Relaxed structures: amorphous Ge5Si5Te90

A learned potential made each cell by melting and quenching, and DFT then relaxed it at 0 K.

A cell of the glass, with its volume free (Ge5Si5Te90), relaxed in r2SCAN+rVV10:
100
Lattice="15.4391 0 0 0 15.4391 0 0 0 15.4391" pbc="T T T"
Te 4.508 9.703 0.418
Te 13.294 14.711 0.402
Te 4.875 3.433 0.499
Te 2.863 7.025 0.542
Te 1.513 14.637 0.495
Te 8.504 14.925 0.567
Te 7.174 6.997 0.656
Si 8.515 4.844 0.826
Te 1.696 4.386 1.049
Te 10.743 7.849 0.986
Ge 14.308 1.527 1.322
Si 4.988 5.804 1.267
Te 7.086 12.717 1.512
Te 1.902 10.801 1.635
Te 9.23 11.015 1.81
Si 10.521 2.171 2.202
Te 1.12 0.947 2.604
Te 12.818 2.86 3.05
Te 5.552 9.351 2.998
Te 9.847 15.334 3.1
Te 8.824 3.882 3.2
Te 12.175 6.943 3.232
Te 15.096 12.069 3.206
Te 15.081 7.201 3.403
Te 13.161 9.675 3.379
Te 0.93 4.693 3.681
Te 5.121 5.805 3.82
Te 6.42 1.484 3.94
Te 4.475 14.931 4.052
Te 10.148 11.801 4.288
Te 4.268 3.263 4.45
Te 3.897 10.748 4.684
Te 13.367 14.339 4.711
Te 1.792 8.809 5.16
Te 6.128 13.084 5.303
Ge 0.161 10.813 5.475
Te 9.487 7.587 5.616
Te 11.52 0.798 5.828
Te 10.763 4.856 5.935
Te 8.293 10.347 5.91
Te 1.328 1.144 6.296
Te 13.407 9.667 6.406
Si 15.176 14.594 6.521
Te 14.305 3.886 6.851
Te 1.289 12.635 6.946
Te 2.66 4.708 7.181
Te 9.01 3.057 7.278
Te 4.377 6.965 7.278
Te 11.641 12.341 7.342
Te 6.732 4.824 7.379
Te 10.017 14.695 7.605
Si 8.132 6.938 7.653
Te 4.489 1.489 8.127
Te 0.478 6.189 8.113
Te 5.817 12.815 8.07
Te 12.351 5.417 8.231
Te 6.651 8.874 8.208
Ge 15.272 1.904 8.323
Te 9.719 10.687 8.426
Te 3.853 10.726 8.623
Te 7.136 0.96 8.749
Te 14.055 15.08 8.742
Te 2.414 7.989 9.349
Te 13.894 10.404 9.358
Te 9.876 6.992 9.532
Te 3.412 14.678 9.535
Te 12.176 2.41 10.184
Te 3.644 4.178 10.502
Te 2.131 11.903 10.489
Te 5.83 5.962 10.605
Te 0.763 2.749 10.658
Te 0.118 8.873 11.029
Te 7.651 2.027 11.265
Ge 2.046 0.526 11.409
Te 11.316 9.726 11.413
Te 9.057 5.198 11.512
Te 13.882 6.608 11.55
Te 7.234 9.345 11.829
Te 8.934 13.505 11.771
Te 11.776 0.308 11.953
Te 12.398 12.219 12.096
Te 11.601 4.256 12.15
Te 5.998 11.819 12.319
Te 0.388 14.246 12.462
Te 6.885 15.179 12.609
Te 2.62 5.448 12.79
Te 4.747 7.252 12.809
Te 3.362 11.207 12.926
Te 3.577 1.71 13.206
Ge 13.917 0.358 13.519
Te 9.453 9.203 13.478
Te 10.553 13.182 14.025
Te 14.423 6.727 14.274
Te 14.82 2.65 14.414
Te 7.462 3.086 14.817
Te 0.348 10.927 14.799
Te 4.025 15.071 14.987
Te 10.603 2.087 15.144
Te 13.598 9.197 15.173
Te 10.869 5.166 15.404

A cell of the glass, with its volume free (Ge5Si5Te90), relaxed in r2SCAN+rVV10:
100
Lattice="15.3257 0 0 0 15.3257 0 0 0 15.3257" pbc="T T T"
Te 13.911 2.104 0.065
Te 10.693 0.941 0.245
Te 13.506 9.536 0.184
Te 0.099 14.636 0.696
Si 8.999 2.635 0.818
Te 7.603 12.553 0.982
Te 6.808 1.237 1.538
Si 6.661 7.906 1.527
Te 9.185 8.022 1.698
Te 1.252 12.17 1.866
Te 12.295 13.001 1.939
Te 1.539 4.663 1.968
Te 5.844 5.56 2.092
Te 14.905 7.671 2.102
Te 3.083 7.963 2.119
Ge 14.17 11.167 2.119
Te 12.587 6.075 2.476
Te 3.304 1.9 2.744
Te 9.823 3.911 2.86
Te 14.656 3.005 3.047
Te 5.305 9.536 2.991
Te 4.537 14.757 3.09
Te 8.792 14.961 3.17
Te 9.93 11.284 3.525
Te 12.074 1.182 3.748
Si 7.659 4.977 3.713
Te 0.729 0.441 3.854
Te 13.934 9.557 4.168
Te 13.664 14.289 4.713
Te 6.722 2.898 4.793
Te 2.441 13.421 4.837
Te 7.504 11.079 4.944
Te 3.993 3.37 5.147
Te 8.582 6.872 5.131
Te 3.042 7.025 5.192
Te 7.633 13.912 5.455
Te 0.64 3.56 5.624
Te 0.33 6.3 5.68
Te 11.557 10.698 5.684
Te 2.269 9.644 5.763
Te 12.315 6.121 6.313
Te 12.052 1.671 6.533
Te 6.426 7.48 6.732
Te 0.254 12.512 6.714
Te 10.58 3.937 6.803
Te 3.824 14.844 6.942
Te 4.277 10.967 7.279
Te 10.731 12.935 7.259
Te 8.478 1.272 7.466
Te 5.904 5.109 8.018
Te 15.171 15.03 8.081
Te 0.499 9.585 8.602
Te 6 1.678 8.817
Te 12.286 7.4 8.764
Te 1.863 3.468 8.88
Te 9.768 8.854 8.864
Te 6.358 12.993 8.879
Si 2.235 14.823 8.92
Te 12.754 12.051 8.962
Te 1.242 6.908 9.054
Te 14.59 2.613 9.225
Te 4.789 9.094 9.22
Te 9.382 14.838 9.518
Te 8.093 5.336 9.882
Si 11.146 10.528 10.185
Te 7.373 10.771 10.218
Te 3.057 1.428 10.391
Te 11.673 0.797 10.509
Te 2.411 12.866 10.468
Te 10.978 4.869 10.804
Te 7.284 2.832 10.997
Te 15 10.407 11.132
Ge 2.251 7.296 11.398
Te 4.96 13.818 11.444
Te 4.128 5.469 11.518
Te 9.6 12.044 11.477
Te 3.465 9.636 11.636
Te 12.614 9.126 11.734
Te 13.986 5.41 11.829
Te 14.485 2.65 12.06
Te 10.434 2.643 12.289
Te 6.862 7.412 12.495
Te 7.684 15.126 12.652
Te 9.499 8.14 12.97
Te 12.37 13.626 13.103
Te 0.502 6.915 13.313
Te 15.093 13.621 13.39
Te 4.948 2.461 14.025
Te 6.9 11.049 14.059
Te 4.058 5.086 14.287
Te 8.212 4.33 14.372
Te 4.16 13.865 14.441
Te 3.324 8.682 14.68
Ge 5.955 8.687 14.656
Te 2.618 0.988 14.827
Te 0.968 3.555 14.798
Ge 9.725 6.468 14.946
Te 11.461 11.653 14.883
Ge 6.671 14.616 14.96
Te 12.222 5.637 15.123

A cell of the glass, with its volume free (Ge5Si5Te90), relaxed in r2SCAN+rVV10:
100
Lattice="15.4142 0 0 0 15.4142 0 0 0 15.4142" pbc="T T T"
Te 13.211 9.851 0.225
Te 6.326 4.347 0.368
Te 3.304 13.605 0.541
Te 7.277 0.114 1.083
Te 15.213 6.962 1.061
Te 9.609 3.545 1.247
Te 3.269 7.367 1.237
Te 6.022 6.996 1.34
Te 14.522 13.835 1.319
Te 7.799 11.413 1.53
Te 13.755 4.408 1.557
Te 11.823 1.935 1.913
Te 2.413 4.2 1.864
Si 14.192 11.411 1.997
Te 1.17 10.59 2.102
Si 1.401 13.126 2.181
Te 2.107 1.464 2.292
Te 9.999 6.858 2.321
Te 5.809 2.812 2.686
Te 10.569 13.349 2.681
Te 6.093 9.716 3.363
Ge 8.289 14.654 3.363
Ge 8.298 3.051 3.495
Te 10.25 9.398 3.498
Te 12.527 5.488 3.778
Te 0.185 7.311 4.13
Te 2.99 7.509 4.132
Te 4.436 12.233 4.219
Te 2.004 13.979 4.437
Te 13.591 11.308 4.49
Te 5.452 5.499 4.805
Si 11.874 13.2 4.837
Te 9.196 1.144 4.982
Te 2.11 2.826 5.004
Te 8.341 5.229 5
Te 6.613 13.598 5.156
Te 7.674 8.911 5.487
Te 11.902 8.603 5.641
Te 13.256 15.193 5.57
Te 4.479 1.633 5.706
Te 14.825 5.182 5.92
Te 10.878 4.454 6.52
Te 10.133 12.768 6.651
Te 5.531 7.536 6.754
Te 2.085 5.329 7.211
Te 1.667 9.873 7.314
Te 10.465 7.107 7.476
Te 14.775 8.413 7.608
Te 3.613 15.155 7.607
Te 14.009 13.655 7.73
Te 14.061 3.162 8.358
Te 7.638 3.614 8.354
Si 11.577 13.665 8.56
Te 1.378 2.881 8.845
Te 9.522 9.975 8.894
Te 10.855 0.593 9.049
Te 7.394 0.26 9.138
Te 4.995 3.483 9.268
Te 13.353 10.117 9.332
Si 4.997 0.969 9.362
Ge 2.611 8.84 9.497
Te 6.797 12.968 9.564
Te 13.311 5.466 9.82
Te 2.165 6.301 9.847
Te 5.088 9.597 9.827
Te 3.762 12.727 9.91
Te 6.267 7.114 10.196
Te 1.211 0.342 10.505
Te 11.025 12.065 10.504
Te 0.843 12.598 10.593
Te 8.692 4.623 10.719
Te 9.75 8.313 11.044
Te 12.825 0.762 11.11
Te 12.605 8.335 11.42
Te 0.897 9.803 11.414
Te 4.088 0.759 11.801
Te 12.561 3.955 12.133
Te 8.959 2.318 12.265
Te 7.803 13.314 12.459
Ge 4.368 13.439 12.494
Te 7.375 10.574 12.931
Te 12.661 13.223 12.923
Te 0.073 0.878 12.972
Te 6.089 7.228 12.998
Ge 11.074 0.028 13.132
Te 3.349 7.273 13.216
Te 0.209 3.91 13.289
Te 6.478 1.765 13.37
Te 2.783 10.156 13.468
Te 1.789 13.076 13.476
Te 15.381 6.813 13.641
Te 12.121 6.192 13.83
Te 9.316 5.761 13.928
Te 11.222 11.323 14.418
Te 2.86 3.941 14.494
Te 12.717 1.566 14.687
Te 3.102 1.082 15.016
Te 5.726 11.013 15.085
Te 8.952 13.645 15.175
Te 9.11 8.162 15.29

A cell of the glass, with its volume free (Ge5Si5Te90), relaxed in r2SCAN+rVV10:
100
Lattice="15.3761 0 0 0 15.3761 0 0 0 15.3761" pbc="T T T"
Te 3.339 6.023 0.09
Ge 5.441 4.333 0.163
Te 6.237 13.496 0.291
Te 8.791 6.361 0.386
Te 4.606 1.832 0.55
Te 9.764 12.958 0.577
Te 13.45 10.461 0.673
Te 12.017 3.502 0.94
Te 5.111 8.374 1.207
Te 10.263 0.203 1.503
Te 7.123 10.484 1.453
Te 0.462 1.284 1.574
Te 13.927 8.155 2.115
Te 9.12 8.566 2.095
Te 7.118 4.825 2.156
Te 14.139 14.543 2.249
Te 2.496 4.092 2.297
Te 10.999 5.656 2.438
Te 1.373 11.569 2.866
Te 12.264 11.917 2.852
Si 4.848 1.419 3.032
Te 1.144 8.456 3.459
Te 4.037 11.34 3.55
Te 2.966 15.17 3.552
Te 5.448 7.284 3.693
Te 0.831 5.669 3.91
Te 6.699 0.047 4.112
Te 13.019 4.367 4.132
Te 4.794 3.696 4.22
Te 13.215 0.244 4.679
Te 9.906 13.065 4.714
Te 10.48 3.476 4.942
Te 11.283 9.054 5.083
Te 3.771 9.085 5.167
Te 13.511 10.832 5.191
Te 0.613 12.831 5.266
Si 4.585 14.954 5.512
Te 15.284 1.855 5.704
Te 7.347 10.049 6.146
Ge 9.772 10.903 6.208
Te 6.847 2.732 6.319
Te 9.239 6.039 6.521
Te 4.656 12.767 6.776
Te 9.198 14.709 6.864
Te 1.474 4.472 6.974
Te 11.851 6.825 7.021
Te 4.038 1.454 7.127
Te 11.173 2.22 7.333
Te 1.464 11.121 7.398
Te 1.393 0.259 7.489
Te 15.335 7.165 7.539
Te 3.889 6.4 7.602
Te 13.446 14.066 7.802
Te 8.132 8.229 8.063
Te 14.416 9.901 8.111
Si 11 13.718 8.352
Te 12.424 4.321 8.592
Te 6.462 4.412 8.608
Te 10.62 11.23 8.659
Te 5.117 8.545 9.198
Ge 5.093 13.449 9.316
Te 1.907 3.371 9.493
Te 5.689 0.6 9.747
Te 7.156 11.971 9.906
Te 8.465 3.077 10.08
Ge 3.261 5.587 10.119
Te 2.551 9.526 10.1
Te 1.001 7.181 10.171
Te 13.95 12.918 10.304
Te 10.582 15.227 10.385
Te 10.284 5.07 10.543
Te 2.855 13.203 10.715
Te 14.438 1.519 10.88
Te 12.074 8.366 10.872
Si 12.909 14.942 11.424
Te 6.028 6.326 11.566
Te 8.57 7.55 11.639
Te 13.83 4.881 12.039
Te 11.264 10.782 12.096
Te 6.365 15.16 12.408
Te 2.804 1.722 12.621
Ge 3.795 14.639 12.701
Te 15.049 9.691 12.846
Te 6.858 12.218 12.77
Si 0.502 0.746 12.885
Te 1.024 4.893 13.111
Te 6.509 3.968 13.202
Te 9.898 13.665 13.227
Te 13.332 7.337 13.418
Te 3.732 8.177 13.361
Te 0.536 13.712 13.393
Te 7.614 9.319 13.722
Te 12.412 14.76 13.92
Te 10.408 3.261 14.099
Te 10.33 9.757 14.492
Te 14.529 2.009 14.649
Te 1.668 9.588 14.631
Te 3.525 13.447 14.995
Te 8.501 1.531 15.237
Te 15.224 6.251 15.359

A cell of the glass, with its volume free (Ge5Si5Te90), relaxed in r2SCAN+rVV10:
100
Lattice="15.4461 0 0 0 15.4461 0 0 0 15.4461" pbc="T T T"
Te 4.829 11.59 0.505
Te 12.226 4.508 0.734
Te 4.457 7.189 0.804
Ge 2.316 8.681 0.906
Ge 1.474 3.612 1.02
Te 8.333 12.579 0.973
Te 7.549 5.476 1.139
Te 12.199 12.02 1.068
Si 13.136 14.316 1.364
Te 6.628 0.976 1.549
Te 8.656 8.44 1.595
Te 11.267 0.553 1.692
Te 11.388 8.114 2.106
Te 14.965 2.459 2.247
Te 0.282 7.699 2.256
Te 2.796 15.438 2.252
Te 3.641 4.074 2.451
Te 3.163 10.546 2.57
Te 7.941 10.573 3.102
Te 9.097 2.664 3.364
Te 6.758 14.095 3.392
Te 14.465 14.49 3.539
Si 3.03 2.011 3.799
Te 7.171 4.629 3.761
Te 14.888 11.824 4.066
Te 11.119 4.324 4.479
Te 2.626 13.838 4.544
Te 1.202 8.963 4.567
Te 10.803 11.041 4.714
Te 4.631 6.576 4.761
Te 0.862 2.64 4.966
Te 12.694 2.193 5.093
Si 4.948 14.578 5.104
Te 13.138 6.797 5.184
Te 9.062 0.009 5.252
Te 4.94 1.662 5.446
Te 2.094 6.554 5.986
Te 5.385 8.969 5.986
Te 13.212 11.158 6.237
Te 9.311 12.796 6.285
Te 10.583 7.894 6.425
Te 5.789 13.066 6.942
Te 10.996 1.177 7.08
Te 12.398 13.919 7.06
Te 8.531 3.999 7.314
Te 1.942 11.464 7.25
Te 2.276 3.674 7.411
Te 14.762 6.862 7.423
Te 8.303 9.72 7.604
Te 14.919 14.821 7.766
Te 5.945 4.738 7.924
Te 10.279 5.901 8.315
Si 3.684 12.969 8.353
Te 15.22 4.261 8.496
Te 4.727 8.499 8.608
Te 2.786 15.271 8.791
Te 10.141 11.165 9.206
Te 1.457 9.698 9.345
Te 5.465 0.651 9.535
Te 7.306 8.01 9.646
Te 12.659 8.339 9.816
Te 8.563 0.886 10.075
Te 4.591 11.864 10.445
Ge 14.571 15.001 10.358
Te 5.407 3.89 10.511
Te 12.473 2.681 10.62
Te 14.514 10.604 10.557
Te 1.913 6.651 10.786
Te 15.347 1.952 10.985
Te 9.499 3.325 11.041
Te 10.322 9.242 11.177
Te 12.088 14.915 11.186
Ge 5.592 14.133 11.303
Te 13.122 6.193 11.671
Te 0.604 13.134 11.691
Te 8.186 13.757 11.676
Te 6.098 6.192 11.964
Te 3.803 7.973 12.29
Te 12.26 12.318 12.258
Te 1.428 4.587 12.583
Te 7.528 10.996 12.58
Te 12.935 3.477 13.502
Si 14.328 12.865 13.613
Te 4.552 14.782 13.624
Te 9.534 6.531 13.695
Te 13.466 8.039 13.744
Te 4.24 3.79 13.767
Te 10.128 3.612 14.004
Te 1.633 9.615 13.991
Te 2.972 12.351 13.989
Te 9.597 11.221 14.443
Te 10.466 0.434 14.494
Te 7.582 15.225 14.605
Te 2.45 1.866 14.775
Te 5.788 9.131 14.763
Te 14.5 15.079 14.802
Te 6.84 3.201 14.969
Te 0.488 5.607 15.037
Ge 11.632 6.876 15.227
Te 14.597 10.999 15.36

A cell of the glass, with its volume free (Ge5Si5Te90), relaxed in r2SCAN+rVV10:
100
Lattice="15.3985 0 0 0 15.3985 0 0 0 15.3985" pbc="T T T"
Te 3.422 1.978 0.121
Te 9.596 13.972 0.078
Te 3.309 4.873 0.159
Te 3.424 8.127 0.313
Te 15.199 8.276 0.277
Te 0.174 3.01 0.548
Te 12.269 13.434 0.498
Te 6.355 13.799 1.324
Te 12.722 7.85 1.498
Te 7.632 8.796 1.481
Te 8.832 6.166 1.644
Te 12.741 0.52 1.83
Te 14.9 11.831 1.754
Te 2.493 14.684 1.754
Te 2.253 11.86 1.992
Te 9.513 2.128 2.197
Te 5.697 11.102 2.152
Ge 6.231 5.536 2.299
Te 12.958 3.843 2.497
Te 6.834 2.854 2.766
Te 0.259 5.245 3.087
Te 3.241 8.624 3.081
Te 4.774 14.915 3.267
Te 10.693 10.867 3.644
Te 10.024 7.217 4.006
Te 2.799 6.009 4.079
Te 9.986 13.514 4.131
Te 14.282 12.14 4.416
Te 12.25 15.04 4.484
Si 7.831 8.484 4.615
Te 6.737 10.785 4.717
Te 6.119 6.609 4.816
Te 11.983 4.602 4.939
Te 14.152 9.371 4.945
Te 3.327 12.43 5.423
Te 1.181 2.415 5.51
Te 7.717 4.039 5.493
Te 3.921 2.693 5.557
Si 11.881 10.179 5.799
Te 14.414 5.905 5.86
Te 9.201 1.619 6.129
Te 2.441 9.755 6.279
Te 1.063 15.209 6.498
Te 7 15.182 6.525
Te 1.717 6.73 7.006
Te 10.975 8.1 7.023
Te 8.319 8.932 7.157
Te 8.967 13.086 7.257
Te 12.925 2.373 7.467
Te 12.077 12.019 7.455
Te 4.681 13.304 7.568
Te 8.033 5.213 8.154
Te 4.356 9.454 8.237
Te 4.151 2.931 8.381
Te 4.947 5.672 8.414
Te 13.655 4.871 8.481
Te 2.763 15.265 8.633
Te 14.234 9.775 8.681
Te 8.753 2.672 8.976
Te 0.841 11.8 8.968
Te 14.307 0.809 9.295
Te 10.47 15.144 9.26
Te 0.409 7.489 9.447
Te 7.931 11.91 9.604
Ge 2.526 9.709 10.29
Te 6.341 0.135 10.443
Te 11.069 6.422 10.522
Ge 8.592 14.156 10.902
Si 4.876 5.737 11.025
Te 4.082 11.872 11.064
Te 12.342 0.637 11.289
Si 0.14 12.601 11.324
Te 13.024 12.782 11.356
Te 8.776 7.802 11.496
Te 13.191 9.948 11.511
Te 7.512 3.222 11.626
Te 4.285 3.339 11.739
Te 1.218 14.85 11.738
Te 1.399 3.585 11.865
Te 11.461 4.092 11.911
Ge 7.155 5.789 11.864
Te 3.404 7.441 12.006
Te 9.917 11.088 12.227
Te 5.992 9.422 12.76
Te 5.172 14.879 12.849
Te 0.753 10.83 13.097
Te 9.44 0.07 13.191
Te 15.111 6.49 13.59
Te 7.633 11.526 13.665
Te 3.194 12.002 13.703
Te 13.939 1.5 14.211
Si 1.213 4.538 14.189
Te 11.769 10.435 14.219
Te 0.152 14.653 14.289
Te 6.793 5.526 14.459
Te 11.317 7.64 14.563
Te 12.023 4.524 14.698
Te 6.044 1.263 14.844
Te 9.711 2.858 14.959
Ge 5.981 7.961 14.961
